Relaxed structures from a DFT study of interstitial C at the coincidence interface of B20 CoSi(001) with Ti-terminated TiN(111)

They can include metastable forms and reference structures, such as a clean host or a free molecule. Learned potentials proposed many of the starting structures, and made any amorphous part.

A periodic cell (CCo72N45Si72Ti60), relaxed in r2SCAN with the first 54 atoms held:
250
Lattice="8.7644 0 0 -4.3822 13.1466 0 -0.7296 0.1152 23.0593" pbc="T T T"
N 1.45 0.997 18.618
N 7.294 0.954 18.637
N 2.917 3.534 18.581
N 0.014 3.611 18.566
N 5.823 3.569 18.634
N -1.472 6.168 18.585
N 1.44 6.208 18.599
N 4.365 6.162 18.616
N 4.38 0.949 18.683
N -2.945 8.817 18.679
N -0.006 8.824 18.674
N 2.901 8.774 18.662
N -1.475 11.44 18.699
N -4.361 11.509 18.673
N 1.457 11.472 18.734
Ti 2.895 5.268 19.647
Ti -1.435 2.768 19.661
Ti -1.472 7.897 19.737
Ti 2.973 10.552 19.706
Ti 0.004 0.122 19.779
Ti 2.877 0.099 19.753
Ti 4.371 2.693 19.843
Ti 1.453 2.789 19.82
Ti 5.835 5.296 19.815
Ti -0.015 5.352 19.8
Ti 4.337 7.865 19.83
Ti -2.953 10.542 19.849
Ti 1.444 7.903 19.906
Ti -0.01 10.596 19.942
Ti 1.472 13.241 19.915
Co -0.924 4.048 21.729
Co 3.558 4.154 21.725
Si 2.731 1.835 21.796
Si -1.687 6.347 21.818
Si 2.69 6.474 21.803
Si 6.923 1.785 21.872
Co -0.784 8.612 21.863
Co 3.519 8.699 21.856
Co -0.718 12.825 21.891
Co 3.406 12.785 21.879
Si -1.666 10.73 22
Si 2.469 10.727 22.034
Si 1.313 4.169 22.196
Si -3.056 12.839 22.184
Si 5.69 4.057 22.405
Si -3.041 8.518 22.393
Co 0.435 1.923 22.494
Co 0.453 6.366 22.608
Co 4.849 6.366 22.59
Si 1.326 8.508 22.609
Co 4.795 1.92 22.721
Co -3.926 10.729 22.677
Si 1.307 12.811 22.71
Co 0.402 10.696 22.89
Co -1.02 5.255 0.842
Co 3.344 5.262 0.801
Co 3.32 0.84 0.853
Co 7.772 0.879 0.94
Si -0.118 3.106 0.876
Si 4.199 3.129 0.887
Si -0.147 7.501 0.945
Si 4.26 7.521 0.929
Co -1.051 9.616 0.973
Co 3.363 9.653 1.011
Si 4.265 11.874 1.019
Si -0.184 11.891 1.051
Si 1.222 0.92 1.691
Si 1.228 5.29 1.666
Si 5.602 5.298 1.662
Si 5.587 0.93 1.776
Co 2.093 3.049 1.759
Co 6.495 3.06 1.776
Co -2.287 7.443 1.802
Co 2.108 7.439 1.807
Si -3.164 9.691 1.767
Si 1.22 9.675 1.859
Co -2.295 11.831 1.87
Co 2.105 11.836 1.902
Co -0.087 3.983 3.033
Co 4.286 3.987 3.026
Si 3.4 1.751 3.114
Si 7.805 1.758 3.134
Si -0.962 6.115 3.088
Si 3.425 6.12 3.083
Co -0.102 8.35 3.106
Co 4.293 8.364 3.1
Co -0.104 12.767 3.138
Co 4.298 12.77 3.13
Si -0.975 10.512 3.186
Si 3.43 10.524 3.2
Si 2.047 3.936 3.895
Si 6.435 3.938 3.899
Si -2.326 8.321 3.95
Co 1.182 1.794 3.993
Co 5.553 1.796 3.991
Co 1.178 6.175 3.957
Co 5.559 6.172 3.951
Si 2.059 8.317 3.958
Co -3.201 10.566 4.044
Co 1.171 10.568 4.048
Si -2.343 12.709 3.988
Si 2.046 12.713 4.002
Co -0.998 5.258 5.227
Co 3.373 5.256 5.219
Co 3.364 0.881 5.289
Co 7.764 0.885 5.289
Si -0.137 3.117 5.293
Si 4.237 3.114 5.277
Si -0.13 7.5 5.315
Si 4.263 7.506 5.306
Co -1.009 9.649 5.312
Co 3.378 9.649 5.311
Si -0.144 11.887 5.38
Si 4.252 11.893 5.381
Si 5.619 0.926 6.15
Co 6.502 3.054 6.144
Si 1.234 5.311 6.086
Si 5.636 5.296 6.064
Si 1.222 0.93 6.169
Co 2.1 3.057 6.15
Co -2.264 7.457 6.163
Co 2.107 7.465 6.164
Si -3.131 9.705 6.179
Si 1.238 9.712 6.172
Co 2.109 11.848 6.24
Co -2.28 11.838 6.259
Co -0.068 3.997 7.408
Co 4.323 3.983 7.379
Si 3.439 6.138 7.413
Si 3.416 1.752 7.514
Si -0.929 6.135 7.499
Co -0.065 8.377 7.457
Co 4.328 8.386 7.454
Co -4.458 12.776 7.527
Co -0.065 12.767 7.509
Si 7.825 1.766 7.582
Si -0.946 10.525 7.607
Si 3.448 10.544 7.579
Si 2.035 3.933 8.248
Co 5.611 6.154 8.241
Co 5.609 1.806 8.344
Si 6.496 3.948 8.256
Co 1.181 6.213 8.322
Si -2.266 8.304 8.329
Si 2.079 8.347 8.289
Co 1.155 1.839 8.438
Co 1.209 10.574 8.416
Si -2.347 12.698 8.404
Si 2.089 12.731 8.402
Co -3.203 10.554 8.473
Co 3.376 5.237 9.456
Co 3.369 0.884 9.636
Si 4.266 3.128 9.65
Si 4.37 7.413 9.638
Co -0.949 5.209 9.656
Co -0.913 9.55 9.739
Co 3.466 9.578 9.743
Co 7.781 0.882 9.824
Si -0.114 11.926 9.923
Si -0.046 7.406 9.974
Si 4.284 11.814 10.093
Si -0.094 3.109 10.198
Si 5.457 5.213 10.297
Si 1.302 5.219 10.373
Co 2.281 7.322 10.386
Si 5.514 1.037 10.491
Co 2.237 3.112 10.471
Co 6.372 3.17 10.467
Co -2.268 7.234 10.483
Si -3.027 9.48 10.546
Si 1.223 9.742 10.507
Si 1.299 0.955 10.56
Co -2.239 11.778 10.621
Co 2.03 11.957 10.629
C 2.722 8.864 11.336
Ti 4.381 2.681 12.443
Ti 2.883 5.33 12.436
Ti 4.344 8.033 12.387
Ti 2.893 0.079 12.53
Ti -0.052 5.359 12.513
Ti -1.502 8.043 12.539
Ti -4.417 13.128 12.518
Ti 7.302 2.646 12.575
Ti 1.406 2.675 12.606
Ti 2.891 10.532 12.568
Ti -0.073 10.664 12.553
Ti 5.883 5.373 12.654
Ti 1.417 8.029 12.664
Ti -2.95 10.659 12.734
Ti 1.48 13.161 12.708
N 4.372 4.449 13.62
N -0.022 1.78 13.738
N 2.913 1.829 13.677
N 5.825 1.824 13.73
N -1.458 4.41 13.686
N 1.436 4.475 13.667
N -0.054 7.088 13.701
N 2.901 7.097 13.688
N 5.817 7.142 13.706
N -0.024 12.364 13.739
N -1.493 9.744 13.752
N 4.349 9.705 13.763
N 1.432 9.753 13.78
N 2.916 12.326 13.805
N -2.941 12.4 13.774
Ti 1.446 0.95 14.935
Ti 4.356 0.957 14.945
Ti -0.028 3.598 14.926
Ti 2.929 3.591 14.856
Ti 5.818 3.558 14.889
Ti -1.475 6.207 14.911
Ti 1.434 6.188 14.884
Ti 4.346 6.202 14.874
Ti -2.944 8.828 14.943
Ti 7.304 0.945 14.961
Ti -0.045 8.849 14.962
Ti 2.911 8.829 14.97
Ti -1.456 11.479 14.963
Ti 1.427 11.455 14.977
Ti 4.35 11.491 14.999
N 2.911 5.336 16.127
N 5.818 5.335 16.145
N 1.46 2.712 16.155
N 4.366 2.704 16.151
N 7.284 2.705 16.16
N -0.015 5.344 16.151
N -1.486 7.957 16.191
N 1.436 7.964 16.191
N 4.365 7.952 16.18
N -2.934 10.586 16.223
N -0.018 10.585 16.231
N 2.902 10.577 16.218
N -4.392 13.223 16.206
N -1.462 13.216 16.204
N 1.437 13.214 16.217
Ti 0.005 1.823 17.406
Ti 2.914 1.832 17.419
Ti 5.821 1.817 17.422
Ti 1.442 4.442 17.356
Ti 4.388 4.441 17.4
Ti -1.483 4.469 17.401
Ti -0.005 7.081 17.42
Ti 2.903 7.09 17.42
Ti 5.812 7.078 17.425
Ti -2.934 12.328 17.432
Ti -1.471 9.724 17.484
Ti 1.434 9.718 17.489
Ti 4.371 9.707 17.469
Ti 0.002 12.329 17.508
Ti 2.903 12.353 17.471

A periodic cell (CCo72N45Si72Ti60), relaxed in r2SCAN with the first 54 atoms held:
250
Lattice="8.7644 0 0 -4.3822 13.1466 0 -0.7296 0.1152 23.0593" pbc="T T T"
N 1.45 0.997 18.618
N 7.294 0.954 18.637
N 2.917 3.534 18.581
N 0.014 3.611 18.566
N 5.823 3.569 18.634
N -1.472 6.168 18.585
N 1.44 6.208 18.599
N 4.365 6.162 18.616
N 4.38 0.949 18.683
N -2.945 8.817 18.679
N -0.006 8.824 18.674
N 2.901 8.774 18.662
N -1.475 11.44 18.699
N -4.361 11.509 18.673
N 1.457 11.472 18.734
Ti 2.895 5.268 19.647
Ti -1.435 2.768 19.661
Ti -1.472 7.897 19.737
Ti 2.973 10.552 19.706
Ti 0.004 0.122 19.779
Ti 2.877 0.099 19.753
Ti 4.371 2.693 19.843
Ti 1.453 2.789 19.82
Ti 5.835 5.296 19.815
Ti -0.015 5.352 19.8
Ti 4.337 7.865 19.83
Ti -2.953 10.542 19.849
Ti 1.444 7.903 19.906
Ti -0.01 10.596 19.942
Ti 1.472 13.241 19.915
Co -0.924 4.048 21.729
Co 3.558 4.154 21.725
Si 2.731 1.835 21.796
Si -1.687 6.347 21.818
Si 2.69 6.474 21.803
Si 6.923 1.785 21.872
Co -0.784 8.612 21.863
Co 3.519 8.699 21.856
Co -0.718 12.825 21.891
Co 3.406 12.785 21.879
Si -1.666 10.73 22
Si 2.469 10.727 22.034
Si 1.313 4.169 22.196
Si -3.056 12.839 22.184
Si 5.69 4.057 22.405
Si -3.041 8.518 22.393
Co 0.435 1.923 22.494
Co 0.453 6.366 22.608
Co 4.849 6.366 22.59
Si 1.326 8.508 22.609
Co 4.795 1.92 22.721
Co -3.926 10.729 22.677
Si 1.307 12.811 22.71
Co 0.402 10.696 22.89
Co 3.317 0.824 0.849
Co -1.024 5.239 0.842
Co 3.339 5.247 0.801
Co 7.771 0.865 0.938
Si -0.123 3.091 0.875
Si 4.194 3.114 0.887
Si -0.152 7.481 0.947
Si 4.254 7.501 0.931
Co -1.053 9.596 0.97
Co 3.36 9.634 1.01
Si -0.19 11.872 1.049
Si 4.259 11.854 1.017
Si 1.218 0.892 1.687
Si 1.221 5.264 1.667
Si 5.595 5.273 1.664
Si 5.582 0.903 1.771
Co 2.089 3.023 1.757
Co 6.492 3.035 1.777
Co -2.291 7.411 1.805
Co 2.103 7.408 1.808
Si -3.17 9.656 1.765
Si 1.212 9.64 1.855
Co -2.298 11.796 1.866
Co 2.102 11.802 1.898
Co -0.095 3.949 3.036
Co 4.28 3.953 3.028
Si 3.394 1.712 3.107
Si 7.798 1.72 3.128
Si -0.972 6.075 3.099
Si 3.415 6.081 3.093
Co -0.109 8.306 3.114
Co 4.286 8.319 3.104
Co -0.108 12.723 3.134
Co 4.293 12.726 3.125
Si -0.984 10.464 3.186
Si 3.42 10.474 3.2
Si 2.039 3.89 3.896
Si 6.425 3.893 3.904
Co 1.176 1.746 3.985
Co 5.546 1.747 3.986
Co 1.169 6.123 3.969
Co 5.551 6.121 3.965
Si -2.338 8.262 3.958
Si 2.048 8.259 3.966
Co -3.207 10.5 4.04
Co 1.164 10.502 4.05
Si -2.35 12.65 3.98
Si 2.037 12.652 3.994
Co -1.009 5.197 5.243
Co 3.363 5.197 5.23
Co 3.361 0.818 5.268
Co 7.754 0.824 5.266
Si -0.145 3.06 5.29
Si 4.231 3.058 5.274
Si -0.143 7.434 5.333
Si 4.247 7.438 5.323
Co -1.024 9.574 5.314
Co 3.369 9.573 5.311
Si -0.157 11.811 5.364
Si 4.239 11.815 5.356
Si 5.606 0.838 6.124
Si 1.22 0.853 6.137
Co 2.094 2.992 6.141
Co 6.489 2.984 6.143
Si 1.221 5.243 6.101
Si 5.62 5.232 6.085
Co -2.283 7.38 6.188
Co 2.095 7.389 6.181
Si -3.154 9.619 6.184
Si 1.228 9.617 6.18
Co -2.289 11.745 6.236
Co 2.106 11.747 6.214
Co -0.081 3.906 7.429
Co 4.314 3.908 7.389
Si 3.412 1.663 7.482
Si 7.815 1.66 7.528
Si -0.953 6.055 7.518
Si 3.427 6.066 7.451
Co -0.081 8.29 7.484
Co 4.314 8.293 7.488
Co -0.081 12.658 7.479
Co 4.311 12.677 7.467
Si -0.968 10.424 7.602
Si 3.436 10.436 7.604
Si 2.048 3.857 8.236
Co 5.589 1.676 8.304
Si 6.471 3.84 8.27
Co 1.169 6.112 8.334
Co 5.571 6.074 8.297
Si 2.087 12.597 8.341
Co 1.165 1.74 8.387
Si -2.304 8.202 8.366
Si 2.064 8.224 8.352
Co 1.195 10.451 8.418
Si -2.371 12.596 8.374
Co -3.214 10.463 8.483
Co 3.391 5.125 9.494
Co 3.351 0.763 9.593
Si 4.305 3.002 9.637
Co 7.832 0.684 9.725
Co -0.964 5.122 9.652
Co -0.974 9.463 9.748
Co 3.409 9.461 9.75
Si 4.282 7.311 9.794
Si -0.047 3.051 9.947
Si -0.144 11.733 9.865
Si -0.089 7.324 9.982
Si 4.285 11.623 10.175
Si 5.495 5.055 10.326
Si 5.421 0.743 10.362
Si 1.297 5.109 10.383
Si 1.317 0.885 10.525
Co 6.475 2.94 10.454
Co 2.25 3.005 10.455
Co -2.29 7.131 10.529
Co 2.155 7.238 10.519
Si 1.256 9.513 10.535
Co 2.018 11.746 10.539
Si -3.108 9.379 10.561
Co -2.238 11.712 10.611
C 6.987 1.2 11.315
Ti 4.367 2.77 12.43
Ti 2.9 5.352 12.449
Ti 2.899 0.106 12.52
Ti -0.038 5.44 12.514
Ti 4.358 8.036 12.461
Ti -1.507 8.084 12.535
Ti -0.003 10.662 12.522
Ti -4.472 13.205 12.451
Ti 1.422 2.717 12.606
Ti 1.452 8.038 12.634
Ti 2.888 10.59 12.571
Ti 5.872 0.084 12.723
Ti 7.319 2.71 12.704
Ti 5.883 5.418 12.675
Ti -2.958 10.684 12.693
N 2.91 1.856 13.673
N -1.451 4.508 13.725
N 1.445 4.515 13.674
N 4.379 4.486 13.655
N -0.028 7.147 13.697
N 2.916 7.124 13.7
N 5.824 7.183 13.714
N -1.483 9.79 13.731
N -2.947 12.419 13.749
N -0.048 12.376 13.725
N -0.017 1.801 13.753
N 5.813 1.873 13.764
N 4.355 9.742 13.752
N 1.441 9.778 13.778
N 2.917 12.339 13.777
Ti 1.438 0.969 14.926
Ti -0.011 3.64 14.944
Ti 2.93 3.616 14.863
Ti 5.82 3.603 14.923
Ti -1.466 6.247 14.92
Ti 1.454 6.229 14.879
Ti 4.352 6.235 14.885
Ti -2.945 8.866 14.945
Ti -0.03 8.88 14.939
Ti 2.914 8.859 14.947
Ti 4.35 0.976 14.951
Ti 7.306 0.964 14.991
Ti -1.452 11.501 14.954
Ti 1.424 11.474 14.963
Ti 4.35 11.51 14.978
N 2.912 5.35 16.134
N -0.004 0.082 16.209
N 2.915 0.081 16.197
N 1.464 2.723 16.155
N 4.367 2.718 16.155
N 7.289 2.728 16.174
N -0.009 5.372 16.158
N 5.824 5.363 16.158
N -1.479 7.987 16.189
N 1.441 7.985 16.188
N 4.366 7.976 16.179
N -2.933 10.605 16.215
N -0.019 10.604 16.223
N 2.903 10.595 16.21
N 1.434 13.225 16.218
Ti 0.005 1.831 17.404
Ti 2.913 1.838 17.417
Ti 5.819 1.823 17.427
Ti 4.39 4.45 17.404
Ti -1.482 4.476 17.409
Ti 1.439 4.453 17.358
Ti -0.003 7.093 17.421
Ti 2.905 7.098 17.421
Ti 5.816 7.087 17.428
Ti -2.937 12.332 17.427
Ti -1.469 9.729 17.483
Ti 1.433 9.724 17.484
Ti 4.372 9.716 17.468
Ti 0.005 12.333 17.508
Ti 2.905 12.359 17.471

A periodic cell (CCo72N45Si72Ti60), relaxed in r2SCAN with the first 54 atoms held:
250
Lattice="8.7644 0 0 -4.3822 13.1466 0 -0.7296 0.1152 23.0593" pbc="T T T"
N 1.45 0.997 18.618
N 7.294 0.954 18.637
N 2.917 3.534 18.581
N 0.014 3.611 18.566
N 5.823 3.569 18.634
N -1.472 6.168 18.585
N 1.44 6.208 18.599
N 4.365 6.162 18.616
N 4.38 0.949 18.683
N -2.945 8.817 18.679
N -0.006 8.824 18.674
N 2.901 8.774 18.662
N -1.475 11.44 18.699
N -4.361 11.509 18.673
N 1.457 11.472 18.734
Ti 2.895 5.268 19.647
Ti -1.435 2.768 19.661
Ti -1.472 7.897 19.737
Ti 2.973 10.552 19.706
Ti 0.004 0.122 19.779
Ti 2.877 0.099 19.753
Ti 4.371 2.693 19.843
Ti 1.453 2.789 19.82
Ti 5.835 5.296 19.815
Ti -0.015 5.352 19.8
Ti 4.337 7.865 19.83
Ti -2.953 10.542 19.849
Ti 1.444 7.903 19.906
Ti -0.01 10.596 19.942
Ti 1.472 13.241 19.915
Co -0.924 4.048 21.729
Co 3.558 4.154 21.725
Si 2.731 1.835 21.796
Si -1.687 6.347 21.818
Si 2.69 6.474 21.803
Si 6.923 1.785 21.872
Co -0.784 8.612 21.863
Co 3.519 8.699 21.856
Co -0.718 12.825 21.891
Co 3.406 12.785 21.879
Si -1.666 10.73 22
Si 2.469 10.727 22.034
Si 1.313 4.169 22.196
Si -3.056 12.839 22.184
Si 5.69 4.057 22.405
Si -3.041 8.518 22.393
Co 0.435 1.923 22.494
Co 0.453 6.366 22.608
Co 4.849 6.366 22.59
Si 1.326 8.508 22.609
Co 4.795 1.92 22.721
Co -3.926 10.729 22.677
Si 1.307 12.811 22.71
Co 0.402 10.696 22.89
Co -1.022 5.258 0.844
Co 3.341 5.266 0.803
Co 3.318 0.844 0.854
Co 7.77 0.883 0.941
Si -0.12 3.109 0.877
Si 4.198 3.132 0.887
Si -0.149 7.504 0.946
Si 4.257 7.524 0.93
Co -1.053 9.619 0.974
Co 3.36 9.656 1.013
Si 4.263 11.876 1.02
Si -0.186 11.893 1.051
Si 1.22 0.926 1.692
Si 1.225 5.296 1.669
Si 5.599 5.304 1.664
Si 5.585 0.935 1.777
Co 2.09 3.056 1.76
Co 6.491 3.066 1.777
Co -2.29 7.449 1.803
Co 2.104 7.444 1.809
Si -3.167 9.696 1.768
Si 1.217 9.68 1.862
Co -2.298 11.836 1.87
Co 2.101 11.841 1.903
Co -0.092 3.992 3.034
Co 4.281 3.995 3.027
Si 3.397 1.759 3.114
Si 7.8 1.765 3.133
Si -0.966 6.124 3.09
Si 3.42 6.128 3.087
Co -0.106 8.358 3.108
Co 4.288 8.371 3.101
Co -0.108 12.774 3.138
Co 4.293 12.777 3.13
Si -0.979 10.52 3.189
Si 3.425 10.53 3.202
Si 2.043 3.946 3.897
Si 6.429 3.95 3.899
Co 1.177 1.805 3.992
Co 5.547 1.806 3.994
Co 1.174 6.186 3.96
Co 5.552 6.185 3.954
Si -2.332 8.333 3.951
Si 2.056 8.327 3.963
Co -3.207 10.577 4.043
Si -2.347 12.718 3.987
Si 2.041 12.72 4.003
Co 1.166 10.576 4.054
Co -1.003 5.272 5.228
Co 3.369 5.268 5.225
Co 3.36 0.891 5.286
Co 7.755 0.897 5.288
Si -0.143 3.127 5.291
Si 4.233 3.128 5.284
Si -0.128 7.523 5.32
Si 4.255 7.52 5.316
Co -1.016 9.663 5.318
Co 3.367 9.662 5.317
Si -0.148 11.897 5.384
Si 4.243 11.902 5.381
Co 6.49 3.068 6.143
Si 1.233 5.324 6.086
Si 5.625 5.313 6.063
Si 1.212 0.942 6.163
Si 5.614 0.933 6.151
Co 2.095 3.071 6.155
Co -2.267 7.49 6.165
Co 2.101 7.483 6.177
Si -3.146 9.727 6.181
Si 1.234 9.724 6.189
Co 2.104 11.856 6.247
Co -2.286 11.854 6.256
Co -0.076 4.005 7.401
Co 4.302 4.004 7.402
Si 3.421 6.154 7.443
Si 3.398 1.739 7.496
Si -0.918 6.164 7.465
Co -0.069 8.403 7.481
Co 4.306 8.413 7.464
Co -4.469 12.789 7.52
Co -0.07 12.777 7.512
Si 7.815 1.773 7.582
Si -0.954 10.551 7.615
Si 3.43 10.558 7.607
Si 6.486 3.964 8.236
Co 5.575 6.239 8.197
Co 5.604 1.815 8.35
Si 2.029 3.956 8.255
Co 1.204 6.214 8.313
Si -2.287 8.367 8.323
Si 2.072 8.352 8.337
Co 1.142 1.844 8.432
Co 1.186 10.594 8.445
Si -2.358 12.72 8.404
Si 2.087 12.739 8.408
Co -3.212 10.591 8.469
Si 4.192 3.057 9.572
Co -0.91 5.241 9.592
Co 3.399 5.217 9.559
Co 3.361 0.895 9.658
Si 4.298 7.487 9.72
Co 3.406 9.611 9.727
Co 7.762 0.899 9.843
Co -0.951 9.605 9.753
Si -0.049 7.469 9.932
Si -0.127 11.9 9.963
Si 4.258 11.804 10.121
Si -0.14 3.121 10.174
Si 5.711 5.421 10.159
Si 1.273 5.262 10.37
Si 5.517 1.019 10.494
Co 2.153 3.127 10.458
Co 6.314 3.233 10.497
Co -2.247 7.361 10.475
Co 2.196 7.369 10.486
Si -3.131 9.52 10.54
Si 1.277 9.614 10.537
Si 1.278 0.966 10.566
Co -2.269 11.801 10.627
Co 2.033 11.913 10.625
C 4.554 4.315 11.046
Ti 2.936 5.27 12.409
Ti 4.378 8.016 12.449
Ti 2.896 0.08 12.536
Ti 4.368 2.712 12.456
Ti -0.057 5.328 12.511
Ti -0.01 10.624 12.537
Ti -4.407 13.14 12.525
Ti 7.283 2.619 12.587
Ti 1.405 2.662 12.623
Ti 5.799 5.295 12.605
Ti 1.448 8.014 12.616
Ti -1.506 8.053 12.55
Ti 2.906 10.577 12.564
Ti -2.946 10.66 12.72
Ti 1.474 13.155 12.713
N -0.028 1.772 13.743
N 2.901 1.818 13.698
N 5.821 1.81 13.748
N -1.487 4.411 13.676
N 1.434 4.473 13.664
N -0.031 7.085 13.663
N 2.911 7.089 13.671
N 5.82 7.12 13.688
N -1.478 9.756 13.741
N -0.026 12.348 13.733
N 4.356 4.439 13.757
N 4.356 9.71 13.754
N 1.45 9.752 13.773
N 2.923 12.305 13.792
N -2.932 12.389 13.777
Ti 1.436 0.94 14.942
Ti 4.356 0.956 14.95
Ti 5.835 3.547 14.911
Ti -0.033 3.594 14.923
Ti 2.904 3.579 14.881
Ti -1.477 6.21 14.888
Ti 1.452 6.197 14.86
Ti 4.352 6.219 14.877
Ti -2.942 8.838 14.943
Ti -0.025 8.839 14.936
Ti 2.913 8.834 14.937
Ti 7.306 0.93 14.967
Ti 1.431 11.445 14.967
Ti -1.446 11.473 14.965
Ti 4.356 11.477 14.994
N -0.016 5.345 16.139
N 2.908 5.336 16.133
N 5.824 5.336 16.144
N 1.456 2.709 16.161
N 4.365 2.698 16.161
N 7.285 2.698 16.166
N -1.478 7.956 16.177
N 1.441 7.963 16.18
N 4.366 7.954 16.173
N -2.928 10.582 16.221
N -0.015 10.579 16.227
N 2.905 10.572 16.214
N -4.393 13.212 16.21
N -1.463 13.211 16.204
N 1.435 13.207 16.218
Ti 0.005 1.826 17.402
Ti 2.913 1.829 17.424
Ti 5.822 1.811 17.429
Ti 1.435 4.449 17.361
Ti 4.388 4.442 17.4
Ti -1.483 4.47 17.406
Ti -0.004 7.081 17.414
Ti 2.901 7.089 17.417
Ti 5.818 7.075 17.422
Ti -2.935 12.323 17.434
Ti -1.468 9.722 17.483
Ti 1.434 9.716 17.484
Ti 4.372 9.701 17.466
Ti 0.004 12.326 17.51
Ti 2.904 12.353 17.472
